Relaxed crystal structures

CaCu3Cr4O12 (Im-3), relaxed in r2SCAN:
{"group": "Im-3", "cell": {"a": 7.218}, "sites": [["Ca", "2a", 0, 0, 0], ["Cu", "6b", 0, 0.5, 0.5], ["Cr", "8c", 0.25, 0.25, 0.25], ["O", "24g", 0, 0.1755, 0.3081]]}

Cu3MnRu4O12 (Im-3), relaxed in r2SCAN:
{"group": "Im-3", "cell": {"a": 7.39}, "sites": [["Mn", "2a", 0, 0, 0], ["Cu", "6b", 0, 0.5, 0.5], ["Ru", "8c", 0.25, 0.25, 0.25], ["O", "24g", 0, 0.1707, 0.3065]]}

AgCu3V4O12 (Im-3), relaxed in r2SCAN:
{"group": "Im-3", "cell": {"a": 7.252}, "sites": [["Ag", "2a", 0, 0, 0], ["Cu", "6b", 0, 0.5, 0.5], ["V", "8c", 0.25, 0.25, 0.25], ["O", "24g", 0, 0.1876, 0.3053]]}

BiCu3Ir4O12 (Im-3), relaxed in r2SCAN:
{"group": "Im-3", "cell": {"a": 7.518}, "sites": [["Bi", "2a", 0, 0, 0], ["Cu", "6b", 0, 0.5, 0.5], ["Ir", "8c", 0.25, 0.25, 0.25], ["O", "24g", 0, 0.1717, 0.3057]]}
